Relaxed structures: P213 PtAl(111) on P63/mmc GaS(0001)

1 cell of PtAl(111) on 4 of GaS(0001), with [01-1] along [11-20]; the film is strained by +3.9% and +3.9% in the plane and −3.3% along its normal. The learned potential PET-MAD placed the film on the substrate, for up to three pairs of terminations. DFT then relaxed up to 6 Å on each side of the interface, with the rest of the substrate held and the rest of the film rigid, and the same atoms of each slab alone.

The interface (20 Al, 24 Ga, 20 Pt and 24 S atoms), relaxed in r2SCAN+rVV10:
88
Lattice="7.1568 0 0 -3.5784 6.198 0 0 0 48" pbc="T T F"
S 0 2.069 6.663
S 3.578 2.069 6.663
S -1.789 5.168 6.663
S 1.789 5.168 6.663
Ga 1.789 1.036 7.743
Ga 5.368 1.036 7.743
Ga 0 4.135 7.743
Ga 3.578 4.135 7.743
Ga 1.791 1.032 10.189
Ga 5.37 1.032 10.189
Ga 0.002 4.131 10.189
Ga 3.58 4.131 10.189
S 0 2.066 11.265
S 3.578 2.066 11.265
S -1.789 5.165 11.265
S 1.789 5.165 11.265
S 1.789 1.033 14.417
S 5.368 1.033 14.417
S 0 4.132 14.417
S 3.578 4.132 14.417
Ga 0 2.066 15.49
Ga 3.578 2.066 15.49
Ga -1.789 5.165 15.49
Ga 1.789 5.165 15.49
Ga 0 2.066 17.927
Ga 3.578 2.066 17.927
Ga -1.789 5.165 17.927
Ga 1.789 5.165 17.927
S 1.789 1.033 19.001
S 5.368 1.033 19.001
S 0 4.132 19.001
S 3.578 4.132 19.001
S 0 2.066 22.152
S 3.578 2.066 22.152
S -1.789 5.165 22.152
S 1.789 5.165 22.152
Ga 1.803 1.042 23.214
Ga 5.368 1.033 23.242
Ga 0 4.116 23.215
Ga 3.565 4.14 23.214
Ga 1.849 1.037 25.641
Ga -0.033 4.076 25.644
Ga 3.544 4.189 25.642
Ga 5.366 1.033 25.703
S -1.791 5.168 26.693
S 0.069 1.98 26.798
S 3.614 2.172 26.793
S 1.678 5.146 26.794
Pt 0.725 1.621 29.1
Pt 3.605 2.914 29.098
Pt 1.041 4.763 29.098
Al 2.992 0.447 29.776
Al -1.111 3.387 29.772
Al 3.488 5.47 29.775
Pt 5.369 1.035 30.627
Al 1.791 3.099 30.855
Pt 1.115 0.669 31.671
Pt 4.232 3.737 31.667
Pt 0.025 4.899 31.666
Al 3.58 1.284 32.504
Al -0.675 2.462 32.502
Al 2.469 5.556 32.506
Pt 1.791 3.098 33.395
Al -1.786 5.165 33.492
Pt 0.057 0.787 34.375
Pt 4.665 2.752 34.374
Pt 0.655 5.761 34.376
Al 2.498 1.41 35.229
Al -0.028 3.334 35.227
Al 2.907 4.557 35.227
Pt -1.786 5.166 36.072
Al 5.371 1.034 36.199
Pt 0.633 1.633 37.093
Pt 3.64 2.833 37.093
Pt 1.1 4.836 37.094
Al 2.898 0.412 37.895
Al -1.089 3.487 37.897
Al 3.563 5.403 37.894
Pt 5.367 1.036 38.839
Al 1.791 3.098 38.799
Pt 0.921 0.662 39.872
Pt 4.334 3.574 39.873
Pt 0.104 5.071 39.876
Al 3.398 1.319 40.564
Al -0.561 2.6 40.563
Al 2.526 5.389 40.563
Pt 1.788 3.102 41.19
Al -1.792 5.169 41.381

The strained slab of P213 PtAl(111) alone (20 Al and 20 Pt atoms), relaxed in r2SCAN+rVV10:
40
Lattice="7.1568 0 0 -3.5784 6.198 0 0 0 25.6" pbc="T T F"
Pt 0.874 1.681 6.696
Pt 3.477 3.001 6.691
Pt 1.028 4.598 6.688
Al 3.03 0.41 7.187
Al -1.152 3.374 7.189
Al 3.51 5.504 7.198
Pt 5.375 1.029 8.041
Al 1.795 3.099 8.461
Pt 1.123 0.603 9.248
Pt 4.286 3.765 9.247
Pt -0.028 4.923 9.244
Al 3.612 1.291 10
Al -0.675 2.43 9.996
Al 2.451 5.574 10.002
Pt 1.797 3.099 10.938
Al -1.78 5.162 11.056
Pt 0.062 0.785 11.916
Pt 4.67 2.75 11.915
Pt 0.66 5.758 11.917
Al 2.503 1.408 12.77
Al -0.023 3.332 12.768
Al 2.911 4.555 12.768
Pt -1.781 5.164 13.613
Al 5.375 1.032 13.74
Pt 0.638 1.631 14.634
Pt 3.645 2.83 14.635
Pt 1.105 4.834 14.635
Al 2.903 0.41 15.436
Al -1.084 3.485 15.438
Al 3.568 5.401 15.435
Al 1.796 3.096 16.34
Pt 5.372 1.034 16.38
Pt 0.926 0.66 17.413
Pt 4.339 3.571 17.413
Pt 0.108 5.069 17.417
Al 3.403 1.316 18.105
Al -0.556 2.598 18.104
Al 2.531 5.387 18.104
Pt 1.792 3.1 18.73
Al -1.788 5.167 18.922

The interface (20 Al, 24 Ga, 20 Pt and 24 S atoms), relaxed in r2SCAN+rVV10:
88
Lattice="7.1568 0 0 -3.5784 6.198 0 0 0 48" pbc="T T F"
S 0 2.069 6.623
S 3.578 2.069 6.623
S -1.789 5.168 6.623
S 1.789 5.168 6.623
Ga 1.789 1.036 7.704
Ga 5.368 1.036 7.704
Ga 0 4.135 7.704
Ga 3.578 4.135 7.704
Ga 1.791 1.032 10.149
Ga 5.37 1.032 10.149
Ga 0.002 4.131 10.149
Ga 3.58 4.131 10.149
S 0 2.066 11.225
S 3.578 2.066 11.225
S -1.789 5.165 11.225
S 1.789 5.165 11.225
S 1.789 1.033 14.377
S 5.368 1.033 14.377
S 0 4.132 14.377
S 3.578 4.132 14.377
Ga 0 2.066 15.45
Ga 3.578 2.066 15.45
Ga -1.789 5.165 15.45
Ga 1.789 5.165 15.45
Ga 0 2.066 17.887
Ga 3.578 2.066 17.887
Ga -1.789 5.165 17.887
Ga 1.789 5.165 17.887
S 1.789 1.033 18.961
S 5.368 1.033 18.961
S 0 4.132 18.961
S 3.578 4.132 18.961
S 0 2.066 22.112
S 3.578 2.066 22.112
S -1.789 5.165 22.112
S 1.789 5.165 22.112
Ga 1.79 1.032 23.213
Ga 5.376 1.048 23.172
Ga -0.017 4.133 23.172
Ga 3.588 4.119 23.172
Ga 5.46 1.188 25.609
Ga 3.689 3.967 25.607
Ga -0.174 4.117 25.61
Ga 1.799 1.027 25.684
S 1.801 5.156 26.352
S 3.641 1.897 26.881
S 0.119 2.186 26.877
S -1.943 5.192 26.877
Al 1.802 5.163 28.643
Pt 3.706 0.907 29.178
Pt 0.956 2.736 29.175
Pt -2.832 5.643 29.176
Al 6.107 1.297 30.029
Al 3.463 3.368 30.028
Al -0.575 4.624 30.027
Al 1.808 1.03 30.956
Pt 1.811 5.165 31.122
Pt 4.226 1.692 31.892
Pt 0.032 2.796 31.892
Pt -2.406 4.803 31.89
Al 6.532 0.445 32.807
Al 2.518 3.437 32.809
Al -0.041 5.414 32.806
Pt 1.811 1.033 33.581
Al -1.767 3.099 33.729
Pt 4.684 0.685 34.622
Pt 0.674 3.693 34.624
Pt 3.654 4.918 34.623
Al -0.009 1.267 35.475
Al 2.925 2.49 35.475
Al -1.061 5.541 35.477
Pt -1.767 3.099 36.319
Al 1.811 5.165 36.447
Pt 3.643 0.734 37.331
Pt 1.154 2.77 37.331
Pt -2.946 5.793 37.331
Al 6.066 1.445 38.167
Al 3.614 3.34 38.164
Al -0.674 4.514 38.165
Al 1.81 1.03 39.03
Pt 1.81 5.169 39.143
Pt 4.407 1.641 40.096
Pt -0.014 2.987 40.098
Pt -2.548 4.68 40.094
Al 6.626 0.517 40.802
Al 2.528 3.325 40.801
Al -0.15 5.472 40.797
Pt 1.808 1.038 41.365

The strained slab of P213 PtAl(111) alone (20 Al and 20 Pt atoms), relaxed in r2SCAN+rVV10:
40
Lattice="7.1568 0 0 -3.5784 6.198 0 0 0 25.92" pbc="T T F"
Al 1.81 5.172 6.608
Pt 3.678 0.777 7.314
Pt 1.1 2.784 7.308
Pt -2.928 5.738 7.317
Al 6.097 1.378 7.957
Al 3.539 3.346 7.962
Al -0.628 4.577 7.955
Al 1.81 1.033 9.021
Pt 1.809 5.168 9.104
Pt 4.257 1.69 9.93
Pt 0.027 2.828 9.923
Pt -2.426 4.787 9.929
Al 6.537 0.448 10.789
Al 2.518 3.44 10.796
Al -0.039 5.415 10.793
Pt 1.813 1.033 11.604
Al -1.764 3.099 11.742
Pt 4.688 0.686 12.634
Pt 0.677 3.694 12.636
Pt 3.658 4.918 12.635
Al -0.005 1.268 13.487
Al 2.929 2.49 13.487
Al -1.058 5.541 13.489
Pt -1.763 3.099 14.332
Al 1.815 5.165 14.459
Pt 3.647 0.734 15.344
Pt 1.157 2.77 15.344
Pt -2.942 5.793 15.343
Al 6.07 1.445 16.179
Al 3.618 3.34 16.176
Al -0.67 4.515 16.177
Al 1.814 1.031 17.042
Pt 1.814 5.169 17.156
Pt 4.411 1.641 18.109
Pt -0.01 2.987 18.11
Pt -2.545 4.681 18.107
Al 6.629 0.517 18.814
Al 2.532 3.326 18.814
Al -0.147 5.473 18.809
Pt 1.812 1.038 19.378

The interface (20 Al, 24 Ga, 20 Pt and 24 S atoms), relaxed in r2SCAN+rVV10:
88
Lattice="7.1568 0 0 -3.5784 6.198 0 0 0 48" pbc="T T F"
S 0 2.069 6.757
S 3.578 2.069 6.757
S -1.789 5.168 6.757
S 1.789 5.168 6.757
Ga 1.789 1.036 7.838
Ga 5.368 1.036 7.838
Ga 0 4.135 7.838
Ga 3.578 4.135 7.838
Ga 1.791 1.032 10.283
Ga 5.37 1.032 10.283
Ga 0.002 4.131 10.283
Ga 3.58 4.131 10.283
S 0 2.066 11.36
S 3.578 2.066 11.36
S -1.789 5.165 11.36
S 1.789 5.165 11.36
S 1.789 1.033 14.511
S 5.368 1.033 14.511
S 0 4.132 14.511
S 3.578 4.132 14.511
Ga 0 2.066 15.584
Ga 3.578 2.066 15.584
Ga -1.789 5.165 15.584
Ga 1.789 5.165 15.584
Ga 0 2.066 18.021
Ga 3.578 2.066 18.021
Ga -1.789 5.165 18.021
Ga 1.789 5.165 18.021
S 1.789 1.033 19.095
S 5.368 1.033 19.095
S 0 4.132 19.095
S 3.578 4.132 19.095
S 0 2.066 22.246
S 3.578 2.066 22.246
S -1.789 5.165 22.246
S 1.789 5.165 22.246
Ga 1.8 1.03 23.308
Ga 5.362 1.04 23.32
Ga 0.001 4.129 23.293
Ga 3.577 4.124 23.343
Ga 1.876 0.974 25.735
Ga -0.012 4.17 25.716
Ga 5.247 1.055 25.765
Ga 3.583 4.102 25.804
S 0.019 2.025 26.73
S 1.754 5.191 26.836
S -1.771 5.138 26.884
S 3.506 2.078 27.037
Pt 0.424 5.662 28.919
Al 0.388 1.668 29.094
Pt 2.837 2.295 29.618
Pt 3.355 5.49 29.84
Pt -1.369 3.378 29.862
Al 5.076 1.003 30.525
Al -1.4 6.018 30.517
Al 1.127 4.012 30.558
Al 3.927 3.659 31.55
Pt 0.399 1.631 31.578
Pt 3.305 1.257 32.44
Pt -0.787 4.347 32.501
Pt 2.169 5.445 32.478
Al 5.707 1.868 33.312
Al 1.501 3.074 33.331
Al -2.506 6.11 33.318
Pt 3.952 3.688 34.154
Al 0.373 5.754 34.282
Pt 6.393 0.151 35.176
Pt 2.217 1.375 35.175
Pt -0.332 3.34 35.174
Al 4.658 1.998 36.029
Al 2.131 3.923 36.027
Al -2.091 5.145 36.027
Pt 0.373 5.756 36.857
Al 0.373 1.619 37.009
Pt 2.814 2.281 37.899
Pt -1.419 3.408 37.899
Pt 3.302 5.374 37.899
Al 5.054 0.958 38.7
Al 1.034 4.099 38.7
Al -1.392 6.008 38.7
Pt 0.374 1.623 39.566
Al 3.95 3.689 39.855
Pt 3.22 1.294 40.655
Pt -0.767 4.256 40.655
Pt 2.246 5.517 40.657
Al 5.589 1.907 41.254
Al 1.582 3.166 41.253
Al -2.478 6.004 41.258

The strained slab of P213 PtAl(111) alone (20 Al and 20 Pt atoms), relaxed in r2SCAN+rVV10:
40
Lattice="7.1568 0 0 -3.5784 6.198 0 0 0 25.6" pbc="T T F"
Pt 0.39 5.724 6.679
Al 0.383 1.602 6.774
Pt 2.735 2.158 7.541
Pt -1.287 3.355 7.539
Pt 3.279 5.473 7.538
Al 5.072 1.024 8.24
Al 1.124 4.019 8.241
Al -1.464 5.94 8.235
Al 3.96 3.661 9.232
Pt 0.38 1.602 9.291
Pt 3.289 1.237 10.181
Pt -0.762 4.298 10.184
Pt 2.204 5.454 10.18
Al 5.697 1.842 11.031
Al 1.522 3.071 11.029
Al -2.491 6.077 11.032
Pt 3.963 3.662 11.859
Al 0.385 5.728 11.986
Pt 6.404 0.125 12.881
Pt 2.228 1.349 12.88
Pt -0.321 3.315 12.879
Al 4.669 1.972 13.734
Al 2.143 3.897 13.732
Al -2.079 5.12 13.732
Pt 0.385 5.73 14.561
Al 0.384 1.593 14.713
Pt 2.825 2.256 15.603
Pt -1.408 3.382 15.603
Pt 3.314 5.348 15.603
Al 5.065 0.932 16.404
Al 1.046 4.074 16.404
Al -1.38 5.982 16.404
Pt 0.385 1.597 17.271
Al 3.962 3.663 17.559
Pt 3.232 1.268 18.359
Pt -0.755 4.23 18.359
Pt 2.257 5.491 18.361
Al 5.6 1.881 18.958
Al 1.594 3.14 18.957
Al -2.466 5.979 18.962
